Relaxed structures: Fm-3m CaO(100) on Cmce Bi2TeO6(010)

5 cells of CaO(100) on 2 of Bi2TeO6(010), with [031] along [10-1]; the film is strained by +0.3% and +0.1% in the plane and +0.2% along its normal. The learned potential PET-MAD placed the film on the substrate, for up to three pairs of terminations. DFT then relaxed up to 6 Å on each side of the interface, with the rest of the substrate held and the rest of the film rigid, and the same atoms of each slab alone.

The interface (24 Bi, 40 Ca, 112 O and 12 Te atoms), relaxed in r2SCAN+rVV10:
188
Lattice="5.362 5.3732 0 -5.362 5.3732 0 0 0 57.6" pbc="T T F"
O -1.409 1.718 6.883
O -4.091 6.346 6.885
O 1.271 6.346 6.885
O -1.409 7.091 6.883
Bi 0.225 2.377 7.942
Bi -2.455 5.683 7.934
Bi 2.907 5.683 7.934
Bi 0.225 7.751 7.942
O -0.152 0.562 9.207
O -0.152 5.935 9.207
O -2.833 7.492 9.21
O 2.529 7.492 9.21
O -1.135 3.772 10.526
O -3.817 4.286 10.525
O 1.545 4.286 10.525
O -1.135 9.145 10.526
Te 2.643 2.679 11.018
Te -0.037 5.378 11.017
Te 5.325 5.378 11.017
Te 2.643 8.053 11.018
O 1.063 1.587 11.48
O -1.618 6.473 11.483
O 3.744 6.473 11.483
O 1.063 6.96 11.48
O -2.681 3.08 12.854
O 2.681 3.08 12.854
O 0 4.98 12.854
O 0 10.353 12.854
Bi 0 2.739 13.868
Bi -2.681 5.321 13.868
Bi 2.681 5.321 13.868
Bi 0 8.112 13.868
O -4.022 4.03 15.136
O -1.341 4.03 15.136
O 1.341 4.03 15.136
O 4.021 4.03 15.136
O -1.341 1.343 15.174
O 1.341 1.343 15.174
O -1.341 6.717 15.174
O 1.341 6.717 15.174
Bi 0 0.052 16.442
Bi 0 5.425 16.442
Bi -2.681 8.008 16.442
Bi 2.681 8.008 16.442
O 0 2.293 17.456
O -2.681 5.766 17.456
O 2.681 5.766 17.456
O 0 7.667 17.456
O -4.021 4.03 18.836
O -1.341 4.03 18.836
O 1.341 4.03 18.836
O 4.022 4.03 18.836
Te 0 2.687 19.277
Te -2.681 5.373 19.277
Te 2.681 5.373 19.277
Te 0 8.06 19.277
O -1.341 1.343 19.719
O 1.341 1.343 19.719
O -1.341 6.717 19.719
O 1.341 6.717 19.719
O 0 3.08 21.099
O -2.681 4.98 21.099
O 2.681 4.98 21.099
O 0 8.453 21.099
Bi -2.681 2.739 22.113
Bi 2.681 2.739 22.113
Bi 0 5.321 22.113
Bi 0 10.695 22.113
O -1.341 1.343 23.419
O 1.341 1.343 23.419
O -4.022 4.03 23.381
O -1.341 4.03 23.381
O 1.341 4.03 23.381
O 4.021 4.03 23.381
O -1.341 6.717 23.419
O 1.341 6.717 23.419
Bi 0 2.635 24.687
Bi -2.681 5.425 24.687
Bi 2.681 5.425 24.687
Bi 0 8.008 24.687
O 0 0.393 25.701
O 0 5.766 25.701
O -2.681 7.667 25.701
O 2.681 7.667 25.701
O -1.069 3.805 27.06
O -3.753 4.267 27.149
O 1.591 4.265 27.058
O -1.04 9.109 27.24
Te -2.619 2.68 27.549
Te 2.68 2.69 27.512
Te -5.33 5.362 27.539
Te 0.023 5.403 27.527
O 1.079 1.616 27.886
O 3.809 6.412 27.924
O -1.555 6.507 27.973
O 1.134 7.005 27.992
O -2.316 3.125 29.342
O 2.594 3.163 29.334
O 0.094 4.921 29.33
O 0.139 10.34 29.407
Bi 0.205 2.843 30.114
Bi -0.567 8.454 30.229
Bi 2.213 5.62 31.336
Bi -2.501 3.883 31.594
O -1.351 2.151 31.663
O 3.703 4.105 31.689
O 0.593 4.203 31.716
O 1.11 8.165 31.703
O 2.163 5.817 33.569
Ca -0.958 1.476 33.866
Ca 3.254 3.591 33.892
O -2.231 3.745 33.861
Ca 0.025 4.687 33.9
Ca 0.929 7.999 33.974
Ca -3.251 5.9 34.141
O -1.089 6.843 34.09
O 1.095 2.561 34.17
O 0.046 10.154 34.17
O -1.129 1.534 36.355
Ca 1.065 2.614 36.409
Ca -2.152 3.655 36.369
O 3.208 3.696 36.385
O 0.012 4.745 36.354
O -3.201 5.801 36.427
Ca 2.153 5.809 36.395
Ca -1.066 6.885 36.394
O 1.098 7.931 36.371
Ca -0.024 10.121 36.404
Ca -1.075 1.517 38.773
O 1.07 2.592 38.773
O -2.147 3.666 38.773
Ca 3.215 3.666 38.773
Ca -0.003 4.741 38.773
Ca -3.22 5.816 38.773
O 2.142 5.816 38.773
O -1.075 6.89 38.773
Ca 1.07 7.965 38.773
O -0.002 10.114 38.773
O -1.075 1.517 41.174
Ca 1.07 2.592 41.174
Ca -2.147 3.666 41.174
O 3.215 3.666 41.174
O -0.003 4.741 41.174
O -3.22 5.816 41.174
Ca 2.142 5.816 41.174
Ca -1.075 6.89 41.174
O 1.07 7.965 41.174
Ca -0.002 10.114 41.174
Ca -1.075 1.517 43.575
O 1.07 2.592 43.575
O -2.147 3.666 43.575
Ca 3.215 3.666 43.575
Ca -0.003 4.741 43.575
Ca -3.22 5.816 43.575
O 2.142 5.816 43.575
O -1.075 6.89 43.575
Ca 1.07 7.965 43.575
O -0.002 10.114 43.575
O -1.075 1.517 45.976
Ca 1.07 2.592 45.976
Ca -2.147 3.666 45.976
O 3.215 3.666 45.976
O -0.003 4.741 45.976
O -3.22 5.816 45.976
Ca 2.142 5.816 45.976
Ca -1.075 6.89 45.976
O 1.07 7.965 45.976
Ca -0.002 10.114 45.976
Ca -1.075 1.518 48.365
O 1.069 2.592 48.355
O -2.149 3.667 48.355
Ca 3.215 3.667 48.365
Ca -0.002 4.742 48.365
Ca -3.22 5.816 48.365
O 2.141 5.816 48.355
O -1.076 6.891 48.355
Ca 1.07 7.966 48.365
O -0.004 10.115 48.355
O -1.076 1.515 50.698
Ca 1.069 2.591 50.729
Ca -2.148 3.666 50.729
O 3.214 3.665 50.698
O -0.003 4.739 50.698
O -3.221 5.814 50.698
Ca 2.142 5.815 50.729
Ca -1.075 6.89 50.729
O 1.069 7.963 50.698
Ca -0.003 10.114 50.729

The strained slab of Fm-3m CaO(100) alone (40 Ca and 40 O atoms), relaxed in r2SCAN+rVV10:
80
Lattice="5.362 5.3732 0 -5.362 5.3732 0 0 0 30.24" pbc="T T F"
Ca -1.071 1.504 6.776
O 1.074 2.579 6.797
O -2.143 3.653 6.797
Ca 3.219 3.654 6.776
Ca 0.002 4.728 6.776
Ca -3.216 5.803 6.776
O 2.146 5.802 6.797
O -1.071 6.877 6.797
Ca 1.074 7.952 6.776
O 0.002 10.101 6.797
O -1.071 1.504 9.124
Ca 1.074 2.579 9.134
Ca -2.143 3.654 9.134
O 3.219 3.654 9.124
O 0.002 4.728 9.124
O -3.216 5.803 9.124
Ca 2.147 5.803 9.134
Ca -1.071 6.878 9.134
O 1.074 7.952 9.124
Ca 0.002 10.101 9.134
Ca -1.07 1.504 11.519
O 1.074 2.579 11.519
O -2.143 3.654 11.519
Ca 3.219 3.654 11.519
Ca 0.002 4.728 11.519
Ca -3.215 5.803 11.519
O 2.147 5.803 11.519
O -1.07 6.878 11.519
Ca 1.074 7.952 11.519
O 0.002 10.102 11.519
O -1.07 1.504 13.92
Ca 1.074 2.579 13.92
Ca -2.143 3.654 13.92
O 3.219 3.654 13.92
O 0.002 4.728 13.92
O -3.215 5.803 13.92
Ca 2.147 5.803 13.92
Ca -1.07 6.878 13.92
O 1.074 7.952 13.92
Ca 0.002 10.102 13.92
Ca -1.07 1.504 16.321
O 1.074 2.579 16.321
O -2.143 3.654 16.321
Ca 3.219 3.654 16.321
Ca 0.002 4.728 16.321
Ca -3.215 5.803 16.321
O 2.147 5.803 16.321
O -1.07 6.878 16.321
Ca 1.074 7.952 16.321
O 0.002 10.102 16.321
O -1.07 1.504 18.722
Ca 1.074 2.579 18.722
Ca -2.143 3.654 18.722
O 3.219 3.654 18.722
O 0.002 4.728 18.722
O -3.215 5.803 18.722
Ca 2.147 5.803 18.722
Ca -1.07 6.878 18.722
O 1.074 7.952 18.722
Ca 0.002 10.102 18.722
Ca -1.07 1.505 21.111
O 1.073 2.579 21.101
O -2.144 3.654 21.101
Ca 3.22 3.654 21.111
Ca 0.002 4.729 21.111
Ca -3.215 5.804 21.111
O 2.146 5.803 21.101
O -1.072 6.878 21.101
Ca 1.075 7.953 21.111
O 0.001 10.102 21.101
O -1.071 1.503 23.444
O 3.218 3.652 23.444
O 0.001 4.727 23.444
O -3.216 5.801 23.444
O 1.074 7.951 23.444
Ca 1.074 2.579 23.475
Ca -2.143 3.653 23.475
Ca 2.146 5.803 23.475
Ca -1.071 6.877 23.475
Ca 0.002 10.101 23.475
